Relaxed structures: Fm-3m Al(110) on I4/mcm Zr2Si(211)

12 cells of Al(110) on 3 of Zr2Si(211), with [1-10] along [01-1]; the film is strained by +0.4% and −0.2% in the plane and +0.2% along its normal. The learned potential PET-MAD placed the film on the substrate, for up to three pairs of terminations. DFT then relaxed up to 6 Å on each side of the interface, with the rest of the substrate held and the rest of the film rigid, and the same atoms of each slab alone.

The interface (Al108Si30Zr60), relaxed in r2SCAN+rVV10:
198
Lattice="-1.4788 8.3394 0 -16.124 0 0 0 0 38.4" pbc="T T F"
Si -11.539 1.375 6.99
Si -6.164 1.375 6.99
Si -0.789 1.375 6.99
Zr -14.278 5.224 7.294
Zr -8.903 5.224 7.294
Zr -3.529 5.224 7.294
Zr -14.261 1.847 7.65
Zr -8.887 1.847 7.65
Zr -3.512 1.847 7.65
Zr -17.041 7.318 7.56
Zr -11.666 7.318 7.56
Zr -6.291 7.318 7.56
Zr -11.679 3.989 8.006
Zr -6.304 3.989 8.006
Zr -0.929 3.989 8.006
Si -14.33 7.863 8.146
Si -8.955 7.863 8.146
Si -3.581 7.863 8.146
Si -15.669 5.917 9.522
Si -10.294 5.917 9.522
Si -4.92 5.917 9.522
Zr -11.462 1.396 9.768
Zr -6.088 1.396 9.768
Zr -0.713 1.396 9.768
Zr -14.26 3.541 10.066
Zr -8.885 3.541 10.066
Zr -3.511 3.541 10.066
Zr -12.978 6.415 10.191
Zr -7.603 6.415 10.191
Zr -2.229 6.415 10.191
Zr -14.259 0.209 10.529
Zr -8.884 0.209 10.529
Zr -3.509 0.209 10.529
Si -11.575 4.034 10.805
Si -6.2 4.034 10.805
Si -0.825 4.034 10.805
Si -12.877 2.134 12.09
Si -7.503 2.134 12.09
Si -2.128 2.134 12.09
Zr -15.549 5.95 12.329
Zr -10.174 5.95 12.329
Zr -4.799 5.95 12.329
Zr -12.967 8.082 12.663
Zr -7.593 8.082 12.663
Zr -2.218 8.082 12.663
Zr -15.565 2.621 12.808
Zr -10.19 2.621 12.808
Zr -4.815 2.621 12.808
Zr -12.984 4.752 13.142
Zr -7.609 4.752 13.142
Zr -2.235 4.752 13.142
Si -14.176 0.229 13.381
Si -8.801 0.229 13.381
Si -3.427 0.229 13.381
Si -16.964 6.672 14.667
Si -11.601 6.67 14.696
Si -6.222 6.669 14.659
Zr -12.76 2.147 14.886
Zr -7.392 2.121 14.874
Zr -2.017 2.139 14.877
Zr -15.59 4.292 15.246
Zr -4.836 4.289 15.223
Zr -10.229 4.287 15.253
Zr -14.287 7.143 15.425
Zr -8.915 7.126 15.405
Zr -3.535 7.137 15.402
Zr -15.584 0.942 15.684
Zr -10.217 0.915 15.738
Zr -4.843 0.931 15.68
Si -7.528 4.737 15.934
Si -12.903 4.752 16.007
Si -2.154 4.751 15.961
Si -8.821 2.848 17.082
Si -14.179 2.874 17.116
Si -3.423 2.876 17.113
Zr -11.529 6.642 17.537
Zr -6.15 6.644 17.457
Zr -16.928 6.674 17.484
Zr -12.752 0.534 17.836
Zr -2.053 0.503 17.817
Zr -6.109 3.277 17.846
Zr -7.445 0.442 17.852
Zr -0.754 3.317 17.947
Zr -11.527 3.388 18.106
Zr -3.56 5.458 18.343
Si -15.528 0.91 18.406
Si -4.737 0.897 18.39
Zr -8.798 5.326 18.365
Zr -14.375 5.389 18.354
Si -10.106 0.919 18.525
Al -8.439 2.662 19.515
Al -14.136 2.657 19.627
Al -3.512 2.974 19.65
Al -7.487 7.413 19.937
Al -15.553 7.718 19.931
Al -6.114 4.964 20.021
Al -1.226 5.073 20.003
Al -4.851 7.545 20.03
Al -10.286 7.051 20.143
Al -12.926 7.438 20.114
Al -2.192 7.538 20.115
Al -5.982 1.908 20.415
Al -1.192 1.878 20.363
Al -11.76 1.793 20.596
Al -10.287 4.235 20.6
Al -12.827 4.751 20.693
Al -3.78 5.45 21.429
Al -15.64 3.819 21.546
Al -8.227 5.46 21.643
Al -3.476 1.276 21.735
Al -15.277 0.982 21.794
Al -7.992 2.567 22.041
Al -16.351 6.494 22.009
Al -8.861 8.278 21.996
Al -10.058 0.499 22.316
Al -6.184 7.186 22.573
Al -14.393 8.337 22.745
Al -13.415 2.784 22.828
Al -5.952 4.324 22.826
Al -10.58 6.175 22.863
Al -14.031 5.568 23.034
Al -2.536 7.617 22.995
Al -1.347 2.095 23.108
Al -10.142 3.427 23.135
Al -1.893 4.752 23.134
Al -5.612 1.561 23.182
Al -3.231 0.381 24.44
Al -3.721 3.139 24.387
Al -15.774 3.818 24.429
Al -8.108 5.275 24.409
Al -4.251 5.92 24.367
Al -15.337 1.023 24.477
Al -12.468 7.336 24.463
Al -11.545 1.671 24.55
Al -7.692 2.493 24.618
Al -12.043 4.525 24.586
Al -16.403 6.609 24.588
Al -8.607 7.992 24.581
Al -13.225 0.011 25.916
Al -9.317 0.706 25.916
Al -5.409 1.401 25.916
Al -1.502 2.096 25.916
Al -13.718 2.791 25.916
Al -9.81 3.486 25.916
Al -5.902 4.181 25.916
Al -1.995 4.876 25.916
Al -14.211 5.571 25.916
Al -10.303 6.266 25.916
Al -6.395 6.96 25.916
Al -2.487 7.655 25.916
Al -3.21 0.356 27.354
Al -15.427 1.051 27.354
Al -11.519 1.746 27.354
Al -7.611 2.441 27.354
Al -3.703 3.135 27.354
Al -15.919 3.83 27.354
Al -12.012 4.525 27.354
Al -8.104 5.22 27.354
Al -4.196 5.915 27.354
Al -16.412 6.61 27.354
Al -12.505 7.305 27.354
Al -8.597 8 27.354
Al -13.225 0.006 28.725
Al -9.317 0.701 28.725
Al -5.41 1.396 28.725
Al -1.502 2.091 28.725
Al -13.718 2.786 28.725
Al -9.81 3.481 28.725
Al -5.903 4.176 28.725
Al -1.995 4.871 28.725
Al -14.211 5.566 28.725
Al -10.303 6.261 28.725
Al -6.396 6.955 28.725
Al -2.488 7.651 28.725
Al -3.208 0.348 30.198
Al -15.424 1.043 30.198
Al -11.516 1.738 30.198
Al -7.609 2.433 30.198
Al -3.701 3.127 30.198
Al -15.917 3.822 30.198
Al -12.009 4.517 30.198
Al -8.101 5.212 30.198
Al -4.194 5.907 30.198
Al -16.41 6.602 30.198
Al -12.502 7.297 30.198
Al -8.594 7.992 30.198
Al -9.314 0.694 31.518
Al -5.406 1.389 31.518
Al -1.498 2.084 31.518
Al -13.715 2.779 31.518
Al -9.807 3.474 31.518
Al -5.899 4.169 31.518
Al -1.991 4.864 31.518
Al -14.207 5.559 31.518
Al -10.3 6.254 31.518
Al -6.392 6.949 31.518
Al -2.484 7.644 31.518
Al -14.7 8.339 31.518

The strained slab of Fm-3m Al(110) alone (Al108), relaxed in r2SCAN+rVV10:
108
Lattice="-1.4788 8.3394 0 -16.124 0 0 0 0 25.6" pbc="T T F"
Al -9.333 0.683 7.171
Al -5.425 1.378 7.171
Al -1.517 2.073 7.171
Al -13.733 2.768 7.171
Al -9.826 3.463 7.171
Al -5.918 4.158 7.171
Al -2.01 4.853 7.171
Al -14.226 5.548 7.171
Al -10.319 6.243 7.171
Al -6.411 6.938 7.171
Al -2.503 7.633 7.171
Al -14.719 8.328 7.171
Al -3.225 0.337 8.49
Al -15.441 1.032 8.49
Al -11.533 1.727 8.491
Al -7.625 2.421 8.49
Al -3.718 3.116 8.49
Al -15.934 3.811 8.49
Al -12.026 4.506 8.491
Al -8.118 5.201 8.49
Al -4.21 5.896 8.49
Al -16.427 6.591 8.49
Al -12.519 7.286 8.491
Al -8.611 7.981 8.49
Al -9.333 0.685 9.963
Al -5.425 1.38 9.962
Al -1.517 2.075 9.963
Al -13.733 2.77 9.963
Al -9.826 3.465 9.963
Al -5.918 4.16 9.963
Al -2.01 4.855 9.962
Al -14.226 5.55 9.963
Al -10.319 6.245 9.963
Al -6.411 6.94 9.963
Al -2.503 7.635 9.962
Al -14.719 8.33 9.962
Al -3.225 0.34 11.334
Al -15.441 1.035 11.334
Al -11.533 1.73 11.334
Al -7.625 2.425 11.334
Al -3.718 3.12 11.334
Al -15.934 3.815 11.334
Al -12.026 4.51 11.334
Al -8.118 5.205 11.334
Al -4.211 5.899 11.334
Al -16.427 6.594 11.334
Al -12.519 7.289 11.334
Al -8.611 7.984 11.334
Al -9.333 0.691 12.791
Al -5.426 1.386 12.791
Al -1.518 2.081 12.791
Al -13.734 2.776 12.791
Al -9.826 3.471 12.791
Al -5.918 4.165 12.791
Al -2.011 4.861 12.791
Al -14.227 5.555 12.791
Al -10.319 6.25 12.791
Al -6.412 6.945 12.791
Al -2.504 7.64 12.791
Al -14.72 8.335 12.791
Al -3.227 0.341 14.229
Al -15.443 1.036 14.229
Al -11.535 1.73 14.229
Al -7.627 2.425 14.229
Al -3.719 3.12 14.229
Al -15.936 3.815 14.229
Al -12.028 4.51 14.229
Al -8.12 5.205 14.229
Al -4.212 5.9 14.229
Al -16.429 6.595 14.229
Al -12.521 7.29 14.229
Al -8.613 7.985 14.229
Al -9.334 0.686 15.6
Al -5.426 1.381 15.6
Al -1.518 2.076 15.6
Al -13.734 2.771 15.6
Al -9.827 3.466 15.6
Al -5.919 4.161 15.6
Al -2.011 4.856 15.6
Al -14.227 5.551 15.6
Al -10.319 6.245 15.6
Al -6.412 6.94 15.6
Al -2.504 7.635 15.6
Al -14.72 8.33 15.6
Al -3.224 0.333 17.073
Al -15.44 1.028 17.073
Al -11.532 1.722 17.073
Al -7.625 2.417 17.073
Al -3.717 3.112 17.073
Al -15.933 3.807 17.073
Al -12.025 4.502 17.073
Al -8.118 5.197 17.073
Al -4.21 5.892 17.073
Al -16.426 6.587 17.073
Al -12.518 7.282 17.073
Al -8.611 7.977 17.073
Al -9.33 0.679 18.393
Al -5.422 1.374 18.393
Al -1.515 2.069 18.393
Al -13.731 2.764 18.393
Al -9.823 3.459 18.393
Al -5.915 4.154 18.393
Al -2.007 4.849 18.393
Al -14.224 5.544 18.393
Al -10.316 6.239 18.393
Al -6.408 6.934 18.393
Al -2.501 7.628 18.393
Al -14.717 8.323 18.393
